Relaxed crystal structures

Pt8Te7 (R3m), relaxed in r2SCAN+rVV10:
{"group": "R3m", "cell": {"a": 7.852, "c": 20.083}, "sites": [["Pt", "3a", 0, 0, 0.37], ["Pt", "9b", 0.8319, 0.1681, 0.0333], ["Pt", "3a", 0, 0, 0.626], ["Pt", "9b", 0.1685, 0.8315, 0.9633], ["Te", "9b", 0.5015, 0.4985, 0.097], ["Te", "3a", 0, 0, 0.9054], ["Te", "9b", 0.5001, 0.4999, 0.897]]}

Pt5Te8 (P-3m1), relaxed in r2SCAN+rVV10:
{"group": "P-3m1", "cell": {"a": 8.14, "c": 5.646}, "sites": [["Pt", "1a", 0, 0, 0], ["Pt", "3e", 0.5, 0, 0], ["Pt", "1b", 0, 0, 0.5], ["Te", "6i", 0.1693, 0.8307, 0.2451], ["Te", "2d", "1/3", "2/3", 0.763]]}

Pt9Te7 (R3m), relaxed in r2SCAN+rVV10:
{"group": "R3m", "cell": {"a": 7.845, "c": 19.265}, "sites": [["Pt", "3a", 0, 0, 0.37], ["Pt", "9b", 0.8386, 0.1614, 0.0397], ["Pt", "3a", 0, 0, 0.6256], ["Pt", "9b", 0.1672, 0.8328, 0.9627], ["Pt", "3a", 0, 0, 0.1258], ["Te", "9b", 0.501, 0.499, 0.0993], ["Te", "3a", 0, 0, 0.901], ["Te", "9b", 0.4933, 0.5067, 0.891]]}

Pt33Te31 (R3m), relaxed in r2SCAN+rVV10:
{"group": "R3m", "cell": {"a": 15.817, "c": 19.926}, "sites": [["Pt", "3a", 0, 0, 0.125], ["Pt", "9b", 0.0798, 0.9202, 0.0402], ["Pt", "3a", 0, 0, 0.367], ["Pt", "9b", 0.5838, 0.4162, 0.0364], ["Pt", "9b", 0.8318, 0.1682, 0.0367], ["Pt", "18c", 0.0822, 0.4154, 0.0348], ["Pt", "9b", 0.9153, 0.0847, 0.9655], ["Pt", "3a", 0, 0, 0.6286], ["Pt", "9b", 0.4171, 0.5829, 0.9612], ["Pt", "9b", 0.1672, 0.8328, 0.9613], ["Pt", "18c", 0.9155, 0.5818, 0.9617], ["Te", "18c", 0.2483, 0.0003, 0.0975], ["Te", "9b", 0.5001, 0.4999, 0.0972], ["Te", "9b", 0.2496, 0.7504, 0.095], ["Te", "9b", 0.7492, 0.2508, 0.0998], ["Te", "3a", 0, 0, 0.9093], ["Te", "18c", 0.2504, 0.0002, 0.901], ["Te", "9b", 0.5001, 0.4999, 0.8992], ["Te", "9b", 0.2544, 0.7456, 0.8924], ["Te", "9b", 0.7495, 0.2505, 0.8992]]}

Pt5Te7 (P3m1), relaxed in r2SCAN+D4:
{"group": "P3m1", "cell": {"a": 8.244, "c": 5.33}, "sites": [["Pt", "1a", 0, 0, 0], ["Pt", "3d", 0.4844, 0.5156, -0.0279], ["Pt", "1c", "2/3", "1/3", -0.0354], ["Te", "3d", 0.1701, 0.8299, 0.2353], ["Te", "1b", "1/3", "2/3", 0.6939], ["Te", "3d", 0.834, 0.166, 0.7419]]}

Pt11Te13 (P3m1), relaxed in r2SCAN+rVV10:
{"group": "P3m1", "cell": {"a": 7.962, "c": 30.407}, "sites": [["Pt", "1a", 0, 0, 0.0783], ["Pt", "3d", 0.1607, 0.8393, 0.0231], ["Pt", "1c", "2/3", "1/3", 0.0207], ["Pt", "3d", 0.8333, 0.1667, 0.9744], ["Pt", "1b", "1/3", "2/3", 0.9758], ["Te", "3d", 0.4988, 0.5012, 0.0597], ["Te", "3d", 0.4983, 0.5017, 0.934], ["Te", "1a", 0, 0, 0.9362], ["Te", "3d", 0.8435, 0.1565, 0.1394], ["Te", "1b", "1/3", "2/3", 0.1436], ["Pt", "3d", 0.1663, 0.8337, 0.1838], ["Pt", "1c", "2/3", "1/3", 0.1795], ["Pt", "3d", 0.5023, 0.4977, 0.23], ["Pt", "1a", 0, 0, 0.2318], ["Te", "3d", 0.833, 0.167, 0.2714], ["Te", "1b", "1/3", "2/3", 0.2689], ["Te", "3d", 0.1668, 0.8332, 0.3588], ["Te", "1c", "2/3", "1/3", 0.3589], ["Pt", "3d", 0.5, 0.5, 0.4046], ["Pt", "1a", 0, 0, 0.4044], ["Te", "3d", 0.8333, 0.1667, 0.4502], ["Te", "1b", "1/3", "2/3", 0.4503], ["Te", "3d", 0.1666, 0.8334, 0.5381], ["Te", "1c", "2/3", "1/3", 0.538], ["Pt", "3d", 0.5, 0.5, 0.5784], ["Pt", "1a", 0, 0, 0.5784], ["Pt", "3d", 0.8333, 0.1667, 0.6267], ["Pt", "1b", "1/3", "2/3", 0.6267], ["Te", "3d", 0.1667, 0.8333, 0.667], ["Te", "1c", "2/3", "1/3", 0.667], ["Te", "3d", 0.4997, 0.5003, 0.7549], ["Te", "1a", 0, 0, 0.7551], ["Pt", "3d", 0.8332, 0.1668, 0.8006], ["Pt", "1b", "1/3", "2/3", 0.8007], ["Te", "3d", 0.1666, 0.8334, 0.8464], ["Te", "1c", "2/3", "1/3", 0.8461]]}

Pt33Te31 (R3m), no spin, relaxed in r2SCAN+rVV10:
{"group": "R3m", "cell": {"a": 15.817, "c": 19.926}, "sites": [["Pt", "3a", 0, 0, 0.1274], ["Pt", "9b", 0.0798, 0.9202, 0.0425], ["Pt", "3a", 0, 0, 0.3693], ["Pt", "9b", 0.5838, 0.4162, 0.0388], ["Pt", "9b", 0.8318, 0.1682, 0.039], ["Pt", "18c", 0.0821, 0.4153, 0.0371], ["Pt", "9b", 0.9153, 0.0847, 0.9678], ["Pt", "3a", 0, 0, 0.6309], ["Pt", "9b", 0.417, 0.583, 0.9636], ["Pt", "9b", 0.1672, 0.8328, 0.9636], ["Pt", "18c", 0.9155, 0.5818, 0.9641], ["Te", "18c", 0.2483, 0.0003, 0.0999], ["Te", "9b", 0.5001, 0.4999, 0.0995], ["Te", "9b", 0.2496, 0.7504, 0.0973], ["Te", "9b", 0.7492, 0.2508, 0.1021], ["Te", "3a", 0, 0, 0.9116], ["Te", "18c", 0.2504, 0.0002, 0.9033], ["Te", "9b", 0.5001, 0.4999, 0.9015], ["Te", "9b", 0.2544, 0.7456, 0.8947], ["Te", "9b", 0.7495, 0.2505, 0.9015]]}

Pt5Te7 (P3m1), relaxed in r2SCAN+D4:
{"group": "P3m1", "cell": {"a": 7.909, "c": 5.211}, "sites": [["Pt", "1a", 0, 0, 0.02], ["Pt", "3d", 0.5024, 0.4976, 1.0419], ["Pt", "1c", "2/3", "1/3", 0.3348], ["Te", "3d", 0.1656, 0.8344, 0.2947], ["Te", "1b", "1/3", "2/3", 0.7784], ["Te", "3d", 0.824, 0.176, 0.7627]]}

Pt17Te31 (P3m1), relaxed in r2SCAN+rVV10:
{"group": "P3m1", "cell": {"a": 16.1, "c": 5.212}, "sites": [["Pt", "1a", 0, 0, 0.295], ["Pt", "3d", 0.0808, 0.9192, -0.0152], ["Pt", "1b", "1/3", "2/3", -0.0191], ["Pt", "3d", 0.5832, 0.4168, -0.0294], ["Pt", "3d", 0.8344, 0.1656, 0.9694], ["Pt", "6e", 0.0829, 0.4151, -0.0243], ["Te", "6e", 0.2475, 0.001, 0.2339], ["Te", "3d", 0.5001, 0.4999, 0.2347], ["Te", "3d", 0.2491, 0.7509, 0.2401], ["Te", "3d", 0.7498, 0.2502, 0.2295], ["Te", "3d", 0.9244, 0.0756, 0.7005], ["Te", "1c", "2/3", "1/3", 0.7058], ["Te", "3d", 0.4168, 0.5832, 0.7191], ["Te", "3d", 0.1652, 0.8348, 0.717], ["Te", "6e", 0.9169, 0.585, 0.7114]]}

Pt14Te25 (P3), relaxed in r2SCAN+rVV10:
{"group": "P3", "cell": {"a": 14.502, "c": 5.202}, "sites": [["Pt", "1a", 0, 0, 0.318], ["Pt", "3d", 0.1244, 0.1742, 0.0061], ["Pt", "3d", 0.3571, 0.1019, 0.992], ["Pt", "3d", 0.5912, 0.0258, -0.0057], ["Pt", "3d", 0.2816, 0.7957, -0.0023], ["Pt", "1c", "2/3", "1/3", -0.0083], ["Te", "3d", 0.2291, 0.925, 0.2556], ["Te", "3d", 0.4633, 0.8469, 0.259], ["Te", "3d", 0.7723, 0.077, 0.2545], ["Te", "3d", 0.5397, 0.1541, 0.2527], ["Te", "3d", 0.8838, 0.8372, 0.7218], ["Te", "3d", 0.6435, 0.8978, 0.7371], ["Te", "3d", 0.4097, 0.9751, 0.736], ["Te", "3d", 0.7196, 0.2049, 0.7308], ["Te", "1b", "1/3", "2/3", 0.7399]]}

Pt13Te15 (R3m), relaxed in r2SCAN+D4:
{"group": "R3m", "cell": {"a": 7.935, "c": 35.693}, "sites": [["Pt", "3a", 0, 0, 0], ["Pt", "9b", 0.5026, 0.4974, 0.001], ["Pt", "3a", 0, 0, 0.1415], ["Pt", "9b", 0.5005, 0.4995, 0.144], ["Pt", "3a", 0, 0, 0.8522], ["Pt", "9b", 0.4988, 0.5012, 0.851], ["Pt", "3a", 0, 0, 0.7101], ["Te", "9b", 0.5006, 0.4994, 0.7052], ["Te", "3a", 0, 0, 0.2954], ["Te", "9b", 0.4975, 0.5025, 0.2958], ["Te", "3a", 0, 0, 0.4437], ["Te", "9b", 0.4936, 0.5064, 0.4405], ["Te", "3a", 0, 0, 0.5518], ["Te", "9b", 0.5012, 0.4988, 0.5526]]}

Pt14Te25 (Cm), relaxed in r2SCAN+D4:
{"group": "Cm", "cell": {"a": 7.015, "b": 52.165, "c": 5.232, "beta": 89.78}, "sites": [["Pt", "2a", 0, 0, 0.315], ["Pt", "2a", 0.3225, 0, 0.0093], ["Pt", "4b", 0.3402, 0.0757, 0.9859], ["Pt", "4b", 0.3402, 0.153, -0.0101], ["Pt", "4b", 0.3402, 0.2306, -0.0088], ["Pt", "4b", 0.3403, 0.3083, -0.0091], ["Pt", "4b", 0.3404, 0.386, -0.0109], ["Pt", "4b", 0.3417, 0.4633, -0.0107], ["Te", "4b", 0.0064, 0.075, 0.2466], ["Te", "4b", 0.0062, 0.1528, 0.247], ["Te", "4b", 0.0057, 0.2305, 0.2502], ["Te", "4b", 0.0054, 0.3083, 0.2491], ["Te", "4b", 0.008, 0.3858, 0.2499], ["Te", "4b", 0.0076, 0.463, 0.2372], ["Te", "2a", 0.7341, 0, 0.6714], ["Te", "4b", 0.6723, 0.0756, 0.73], ["Te", "4b", 0.6747, 0.1529, 0.7316], ["Te", "4b", 0.675, 0.2306, 0.7331], ["Te", "4b", 0.6744, 0.3081, 0.7322], ["Te", "4b", 0.6745, 0.3859, 0.73], ["Te", "4b", 0.665, 0.4648, 0.7282]]}

Pt13Te23 (P31m), relaxed in r2SCAN+rVV10:
{"group": "P31m", "cell": {"a": 13.924, "c": 5.203}, "sites": [["Pt", "1a", 0, 0, 0.318], ["Pt", "3c", 0.8386, 0, 0.0017], ["Pt", "3c", 0.3323, 0, 0.9862], ["Pt", "6d", 0.3321, 0.4984, 0.9884], ["Te", "6d", 0.1639, 0.3302, 0.2479], ["Te", "3c", 0.5031, 0, 0.2528], ["Te", "2b", "1/3", "2/3", 0.2473], ["Te", "3c", 0.1505, 0, 0.7171], ["Te", "3c", 0.669, 0, 0.7276], ["Te", "6d", 0.6658, 0.5006, 0.7284]]}

Pt14Te25 (P3), relaxed in optB86b-vdW:
{"group": "P3", "cell": {"a": 14.587, "c": 5.181}, "sites": [["Pt", "1a", 0, 0, 0.325], ["Pt", "3d", 0.1244, 0.1743, 0.0128], ["Pt", "3d", 0.3569, 0.1018, 0.9984], ["Pt", "3d", 0.5914, 0.0258, 1.0004], ["Pt", "3d", 0.2816, 0.7957, 1.0028], ["Pt", "1c", "2/3", "1/3", 0.9992], ["Te", "3d", 0.2294, 0.9248, 0.2641], ["Te", "3d", 0.4631, 0.8469, 0.2678], ["Te", "3d", 0.7723, 0.0771, 0.2639], ["Te", "3d", 0.5394, 0.1537, 0.2624], ["Te", "3d", 0.8839, 0.8372, 0.7245], ["Te", "3d", 0.6437, 0.898, 0.7404], ["Te", "3d", 0.4099, 0.9753, 0.7383], ["Te", "3d", 0.7198, 0.2052, 0.7344], ["Te", "1b", "1/3", "2/3", 0.7422]]}
